Relaxed point defects in Sr4Bi2O (I4mm)

Each is one defect in a periodic cell, named by the atoms that it adds and removes. Nearby atoms may have rearranged, and its site needn't be the most stable one. Unless it was free, the lattice is the bulk crystal's, which may come from another functional.

One interstitial Ag atom (AgBi16O8Sr32, charge +1), relaxed in HSE06:
57
Lattice="-9.9889 0 0 0 -9.9889 0 -4.9945 -4.9945 17.528" pbc="T T T"
Bi -7.448 -7.465 0.421
Bi -2.547 -7.465 0.423
Bi -7.461 -2.475 0.356
Bi -2.532 -2.476 0.361
O -9.989 -9.952 2.608
O -9.989 -4.985 2.623
Sr -4.997 -2.477 2.741
Sr -7.498 -9.968 2.814
Sr -2.493 -9.969 2.814
Sr -9.991 -7.469 2.815
Sr -7.498 -4.972 2.817
Sr -2.493 -4.97 2.817
Sr -9.989 -2.475 2.77
Sr -4.995 -7.47 2.941
O -4.995 -9.99 3.012
O -4.996 -4.951 3.038
Bi -7.573 -2.475 5.225
Bi -2.413 -2.473 5.225
Bi -7.5 -7.476 5.333
Bi -2.486 -7.47 5.333
Sr -4.997 -10.205 5.604
Sr -4.991 -4.735 5.601
Sr -9.989 -9.996 5.859
Sr -9.983 -4.946 5.852
Ag -4.991 -7.47 7.144
Sr -7.505 -2.48 8.667
Sr -2.481 -2.472 8.667
Sr -12.284 -7.469 8.764
Sr -7.689 -7.47 8.769
Bi -4.993 -9.907 9.034
Bi -4.986 -5.034 9.034
Bi -9.988 -9.986 9.177
Bi -9.99 -4.953 9.175
O -12.502 -12.465 11.318
O -7.469 -12.466 11.306
Sr -9.985 -12.466 11.541
Sr -4.992 -12.466 11.504
Sr -7.482 -9.98 11.549
O -12.47 -7.471 11.491
O -7.502 -7.47 11.463
Sr -4.992 -7.471 11.493
Sr -12.49 -9.98 11.555
Sr -12.488 -4.963 11.554
Sr -7.483 -4.963 11.551
Sr -9.985 -7.471 11.66
Bi -9.981 -10.001 13.983
Bi -4.992 -9.992 13.986
Bi -4.991 -4.954 13.987
Bi -9.982 -4.947 13.988
Sr -12.519 -7.473 14.513
Sr -7.45 -7.472 14.53
Sr -12.504 -12.47 14.606
Sr -7.464 -12.469 14.611
Sr -9.993 -9.979 17.304
Sr -9.992 -4.955 17.319
Sr -4.996 -14.953 17.467
Sr -4.996 -9.972 17.465

One interstitial Ag atom (AgBi16O8Sr32, atomic moments summing to 0.5 μB), relaxed in HSE06:
57
Lattice="-9.9889 0 0 0 -9.9889 0 -4.9945 -4.9945 17.528" pbc="T T T"
Sr -9.831 -4.986 0.084
Sr -5.155 -5.003 0.086
Bi -2.506 -7.555 0.431
Bi -2.496 -2.434 0.431
Bi -7.497 -7.57 0.513
Bi -7.492 -2.419 0.513
O -9.978 -4.996 2.737
O -5.005 -4.997 2.731
Sr -2.497 -4.996 2.808
Sr -10.004 -7.503 2.916
Sr -4.981 -7.506 2.917
Sr -10.004 -2.49 2.917
Sr -4.98 -2.491 2.916
Sr -7.495 -9.991 2.969
Sr -2.5 -9.992 2.967
Sr -7.491 -4.997 2.952
O -9.995 -9.991 3.187
O -4.996 -9.994 3.187
Bi -7.49 -7.45 5.323
Bi -2.497 -7.441 5.347
Bi -2.497 -2.554 5.347
Bi -7.492 -2.547 5.323
Sr -10.006 -9.992 5.782
Sr -4.977 -9.993 5.782
Sr -10.019 -4.998 5.895
Sr -4.96 -4.998 5.898
Sr -7.494 -7.521 8.63
Sr -7.493 -2.469 8.631
Sr -12.487 -12.474 8.769
Sr -12.486 -7.504 8.77
Bi -9.936 -9.99 9.215
Bi -5.049 -9.991 9.216
Bi -9.945 -4.995 9.223
Bi -5.04 -4.996 9.224
O -12.486 -12.485 11.403
O -12.484 -7.496 11.401
Sr -9.999 -12.475 11.643
Sr -4.987 -12.475 11.643
Sr -12.486 -9.991 11.599
Sr -9.996 -7.507 11.644
Sr -4.985 -7.506 11.643
Sr -12.485 -4.997 11.589
Sr -7.491 -4.997 11.601
Sr -7.49 -9.993 11.755
O -7.492 -7.484 11.848
O -7.492 -12.502 11.85
Bi -10.062 -5.002 14.035
Bi -4.916 -4.995 14.035
Bi -10.049 -9.999 14.129
Bi -4.928 -9.989 14.128
Sr -7.498 -12.648 14.463
Sr -7.48 -7.338 14.465
Sr -12.484 -12.472 14.688
Sr -12.482 -7.513 14.69
Ag -7.494 -9.992 16.037
Sr -9.973 -4.996 17.369
Sr -5.016 -4.993 17.369

One interstitial Ag atom (AgBi16O8Sr32, charge -1), relaxed in HSE06:
57
Lattice="-9.9889 0 0 0 -9.9889 0 -4.9945 -4.9945 17.528" pbc="T T T"
Sr -9.872 -4.977 0.058
Sr -5.113 -5.011 0.055
Bi -7.5 -7.563 0.513
Bi -2.513 -7.613 0.513
Bi -7.489 -2.424 0.512
Bi -2.495 -2.372 0.513
O -9.982 -4.995 2.799
O -5 -4.997 2.811
Sr -2.498 -4.995 2.826
Sr -10.005 -7.505 2.928
Sr -4.983 -7.512 2.933
Sr -7.49 -4.995 2.936
Sr -10.001 -2.484 2.929
Sr -4.981 -2.487 2.929
Sr -7.496 -9.991 2.989
Sr -2.5 -9.992 3.023
O -9.98 -9.989 3.241
O -5.012 -9.994 3.248
Bi -7.494 -7.447 5.35
Bi -2.495 -7.435 5.356
Bi -2.496 -2.562 5.355
Bi -7.492 -2.547 5.35
Sr -9.982 -9.99 5.804
Sr -5.003 -9.992 5.802
Sr -10.004 -4.996 5.885
Sr -4.975 -4.998 5.879
Sr -7.492 -12.472 8.734
Sr -7.492 -7.508 8.737
Sr -2.497 -7.491 8.757
Sr -2.498 -2.499 8.756
Bi -9.956 -9.991 9.193
Bi -5.031 -9.992 9.195
Bi -9.963 -4.997 9.216
Bi -5.022 -4.996 9.214
O -12.487 -12.5 11.377
O -12.483 -7.485 11.379
Sr -12.486 -9.992 11.549
Sr -10.003 -12.473 11.618
O -7.491 -12.488 11.605
Sr -4.983 -12.472 11.619
Sr -9.997 -7.511 11.621
O -7.49 -7.491 11.604
Sr -4.981 -7.509 11.619
Sr -12.486 -4.998 11.579
Sr -7.49 -4.995 11.606
Sr -7.491 -9.991 11.682
Bi -10.034 -5.005 14.028
Bi -4.943 -4.997 14.028
Bi -10.076 -10.003 14.052
Bi -4.898 -9.988 14.052
Sr -7.504 -12.575 14.548
Sr -7.475 -7.414 14.55
Sr -12.483 -12.453 14.673
Sr -12.483 -7.536 14.676
Ag -7.491 -9.993 16.099
Sr -9.957 -4.995 17.379
Sr -5.034 -4.994 17.38

One interstitial Ag atom (AgBi16O8Sr32, charge -3), relaxed in HSE06:
57
Lattice="-9.9889 0 0 0 -9.9889 0 -4.9945 -4.9945 17.528" pbc="T T T"
Bi -2.544 -7.556 0.582
Bi -7.51 -7.526 0.569
Bi -7.534 -2.43 0.57
Bi -2.519 -2.402 0.583
Sr -2.521 -4.983 2.902
Sr -7.515 -9.978 2.994
Sr -10.025 -7.492 2.974
Sr -5.005 -7.495 2.959
Sr -7.514 -4.986 3.004
Sr -10.025 -2.477 2.956
Sr -5.004 -2.477 2.979
Sr -2.522 -9.98 3.06
O -10.009 -4.99 3.177
O -5.025 -4.982 3.176
O -10.005 -9.978 3.271
O -5.032 -9.983 3.279
Bi -7.515 -7.473 5.402
Bi -2.521 -7.463 5.404
Bi -7.513 -2.503 5.399
Bi -2.518 -2.514 5.404
Sr -9.995 -9.985 5.833
Sr -5.033 -9.971 5.837
Sr -10.03 -4.981 5.815
Sr -4.997 -4.992 5.814
Sr -7.518 -12.451 8.786
Sr -7.507 -7.495 8.787
Sr -2.523 -7.459 8.769
Sr -2.509 -2.498 8.766
Bi -9.986 -9.976 9.195
Bi -5.044 -9.973 9.195
Bi -9.994 -4.978 9.197
Bi -5.033 -4.979 9.2
O -12.506 -12.483 11.323
O -12.501 -7.467 11.327
O -7.513 -7.471 11.45
O -7.505 -12.477 11.462
Sr -12.505 -9.974 11.531
Sr -10.02 -12.458 11.638
Sr -5 -12.458 11.619
Sr -10.018 -7.49 11.623
Sr -5 -7.49 11.641
Sr -12.503 -4.978 11.602
Sr -7.51 -4.979 11.6
Sr -7.508 -9.974 11.696
Bi -10.085 -9.997 14.01
Bi -4.924 -9.97 14.01
Bi -10.052 -4.976 14.032
Bi -4.955 -5 14.032
Sr -7.464 -12.632 14.666
Sr -12.551 -12.387 14.742
Sr -12.45 -7.57 14.738
Sr -7.547 -7.324 14.679
Ag -7.514 -9.981 16.069
Sr -5.104 -14.917 17.395
Sr -14.834 -10.015 17.438
Sr -10.183 -9.93 17.445
Sr -9.931 -5.03 17.386

One interstitial Ag atom (AgBi16O8Sr32, charge -2, atomic moments summing to 0.2 μB), relaxed in HSE06:
57
Lattice="-9.9889 0 0 0 -9.9889 0 -4.9945 -4.9945 17.528" pbc="T T T"
Bi -7.525 -7.561 0.585
Bi -2.535 -7.582 0.551
Bi -7.514 -2.399 0.585
Bi -2.522 -2.378 0.552
Sr -2.521 -4.984 2.857
Sr -7.517 -9.978 3.037
Sr -10.028 -7.49 2.977
Sr -5.005 -7.492 2.975
Sr -7.515 -4.984 3.029
Sr -10.024 -2.477 2.974
Sr -5.003 -2.477 2.979
Sr -2.522 -9.979 3.059
O -10.007 -4.985 3.136
O -5.025 -4.985 3.137
O -10.009 -9.98 3.253
O -5.029 -9.98 3.257
Bi -7.517 -7.465 5.403
Bi -2.521 -7.454 5.39
Bi -7.516 -2.505 5.403
Bi -2.52 -2.518 5.39
Sr -10.017 -9.977 5.833
Sr -5.011 -9.974 5.833
Sr -10.051 -4.984 5.814
Sr -4.976 -4.987 5.813
Sr -7.514 -12.471 8.773
Sr -7.512 -7.477 8.775
Sr -2.516 -7.455 8.762
Sr -2.514 -2.504 8.761
Bi -9.986 -9.977 9.189
Bi -5.04 -9.976 9.19
Bi -9.993 -4.981 9.209
Bi -5.03 -4.981 9.209
O -12.505 -12.484 11.337
O -12.503 -7.468 11.336
O -7.509 -12.481 11.507
Sr -12.505 -9.975 11.52
O -7.508 -7.469 11.499
Sr -10.023 -12.461 11.623
Sr -5 -12.462 11.621
Sr -7.509 -9.976 11.633
Sr -10.019 -7.489 11.622
Sr -4.997 -7.487 11.628
Sr -12.503 -4.98 11.624
Sr -7.51 -4.98 11.622
Bi -10.048 -9.985 13.999
Bi -4.961 -9.978 13.998
Bi -10.05 -4.987 14.061
Bi -4.963 -4.985 14.062
Sr -7.506 -12.526 14.605
Sr -7.506 -7.43 14.61
Sr -12.514 -12.343 14.743
Sr -12.49 -7.614 14.742
Ag -7.513 -9.977 16.227
Sr -14.752 -9.971 17.427
Sr -10.267 -9.979 17.43
Sr -9.984 -4.988 17.415
Sr -5.051 -4.971 17.417
